Relaxed surfaces of Ag3Sn5P6 (R3m)

Miller indices refer to the conventional cell with roughly a = 4.0 Å, c = 58.8 Å. A slab's termination, or an adsorbate's site, needn't be the most stable one. Unless it was free, the lattice is the bulk crystal's, which may come from another functional.

A (0001) slab (3 Ag, 6 P and 5 Sn atoms), relaxed in r2SCAN with the first 8 atoms held:
14
Lattice="3.9268 0 0 -1.9634 3.4007 0 0 0 34.2255" pbc="T T F"
P 0 0 11.756
Sn 0 2.267 13.346
P 1.963 1.134 14.839
Ag 0 0 16.129
Ag 1.963 1.134 17.703
P 0 0 19.029
Sn 0 2.267 20.479
P 1.963 1.134 22.253
Ag 0 0 7.471
P 0 2.267 8.617
Sn 1.963 1.134 10.132
Sn 0 0 23.702
P 0 2.267 25.596
Sn 1.963 1.134 27.019

A (0001) slab (3 Ag, 6 P and 5 Sn atoms), relaxed in r2SCAN with the first 8 atoms held:
14
Lattice="3.9268 0 0 -1.9634 3.4007 0 0 0 34.604" pbc="T T F"
P 0 2.267 12.361
Sn 1.963 1.134 13.805
P 0 0 15.466
Sn 0 2.267 17.055
P 1.963 1.134 18.548
Ag 0 0 19.839
Ag 1.963 1.134 21.412
P 0 0 22.738
P 0 0 7.644
Sn 0 2.267 8.829
Ag 0 0 10.929
Sn 0 2.267 24.173
P 1.963 1.134 26.043
Sn 0 0 27.479
